Relaxed structures from a DFT study of AlMe2Cl adsorbed on α-cristobalite SiO2(101) with 4.9 OCH3 per nm²

They can include metastable forms and reference structures, such as a clean host or a free molecule. Learned potentials proposed many of the starting structures, and made any amorphous part.

A slab (C8H32O64Si32), relaxed in r2SCAN+rVV10 with the first 40 atoms held:
136
Lattice="12.8567 0 0 -2.0524 12.6918 0 0 0 27" pbc="T T F"
H 7.08 2.814 5
H 3.353 5.987 5
H -0.375 9.16 5
H 8.755 12.333 5
H 1.73 0.184 5.474
H 10.859 3.357 5.474
H 7.132 6.53 5.474
H 3.405 9.703 5.474
O 5.86 1.102 6.332
O 2.133 4.275 6.332
O 11.262 7.448 6.332
O 7.535 10.621 6.332
Si 6.589 2.542 6.355
Si 2.862 5.715 6.355
Si -0.866 8.888 6.355
Si 8.264 12.061 6.355
Si 2.254 0.294 6.843
O 9.267 0.518 6.773
Si 11.383 3.467 6.843
O 5.539 3.691 6.773
Si 7.656 6.64 6.843
O 1.812 6.864 6.773
Si 3.929 9.813 6.843
O 10.941 10.037 6.773
O 0 2.816 6.898
O 9.129 5.989 6.898
O 5.402 9.162 6.898
O 1.675 12.335 6.898
Si 5.232 0.017 7.345
O 2.383 1.84 7.29
Si 1.505 3.19 7.345
O 11.512 5.013 7.29
Si 10.634 6.363 7.345
O 7.785 8.186 7.29
Si 6.907 9.536 7.345
O 4.058 11.358 7.29
O 7.806 2.577 7.414
O 4.078 5.75 7.414
O 0.351 8.923 7.414
O 9.48 12.096 7.414
Si 9.105 1.719 7.841
Si 5.376 4.89 7.843
Si 1.65 8.064 7.846
Si 10.776 11.237 7.841
O 10.407 2.676 7.864
O 6.678 5.847 7.865
O 2.952 9.022 7.865
O -0.774 12.189 7.867
O 5.27 0.642 8.838
O 1.539 3.83 8.828
O 10.673 7.003 8.828
O 6.922 10.166 8.837
O 8.919 1.111 9.321
O 5.182 4.267 9.318
O 1.468 7.471 9.336
O 10.55 10.634 9.319
Si 4.734 0.381 10.337
O 0.24 2.126 10.307
Si 0.989 3.558 10.319
O 9.328 5.328 10.299
Si 10.108 6.742 10.315
O 5.615 8.493 10.349
Si 6.385 9.913 10.339
O 1.932 11.64 10.341
O -0.048 4.716 10.744
O 9.088 7.917 10.73
Si 9.55 1.297 10.796
O 3.695 1.541 10.756
Si 5.814 4.433 10.796
Si 2.075 7.622 10.828
O -0.198 10.11 10.82
Si -1.665 10.788 10.79
O 5.362 11.082 10.779
O 11.012 0.617 10.884
O 7.281 3.767 10.88
O 3.548 6.973 10.924
O 9.712 2.861 11.17
O 5.961 5.996 11.172
O -1.499 12.341 11.204
Si 12.526 0.999 11.309
Si 8.792 4.182 11.297
Si 5.073 7.336 11.333
O 2.192 9.178 11.261
Si 1.291 10.521 11.3
O 5.945 0.42 11.405
O 2.211 3.601 11.374
O 11.322 6.764 11.38
O 7.614 9.956 11.386
O 8.555 0.583 11.838
Si 3.507 2.75 11.818
O 4.829 3.688 11.837
Si -0.237 5.914 11.819
O 1.084 6.853 11.843
Si 8.905 9.1 11.823
O 10.232 10.036 11.848
Si 5.221 12.294 11.849
O -0.234 1.591 12.813
O 8.879 4.763 12.806
O 1.265 11.137 12.803
O 5.196 7.865 12.856
H 3.905 10.122 13.134
O 3.219 2.23 13.321
O -0.52 5.381 13.318
O 8.634 8.545 13.313
O 5.131 11.802 13.379
H 0.651 3.707 13.719
H 9.783 6.858 13.715
H -0.315 10.165 13.748
H 4.28 0.499 13.753
H 6.568 6.588 13.756
H 0.995 0.317 13.895
H 10.122 3.472 13.857
C 9.143 3.947 13.945
C 0.745 10.394 13.899
C 4.31 10.773 13.911
C 0.009 0.785 13.961
H 5.165 2.017 14.046
C 5.603 7.057 13.956
H 1.295 9.458 14.036
H 12.1 0.011 14.071
C 4.187 1.531 14.1
H 8.376 3.176 14.065
C 0.466 4.711 14.103
H 1.405 5.271 14.112
C 9.614 7.867 14.095
H 10.564 8.411 14.093
H 4.859 6.283 14.168
H 3.486 11.219 14.472
H 4.919 10.165 14.581
H -0.018 1.437 14.834
H 9.137 4.595 14.822
H 5.699 7.708 14.825
H 0.849 11.004 14.797
H 3.845 1.536 15.135
H 0.083 4.645 15.122
H 9.24 7.814 15.117
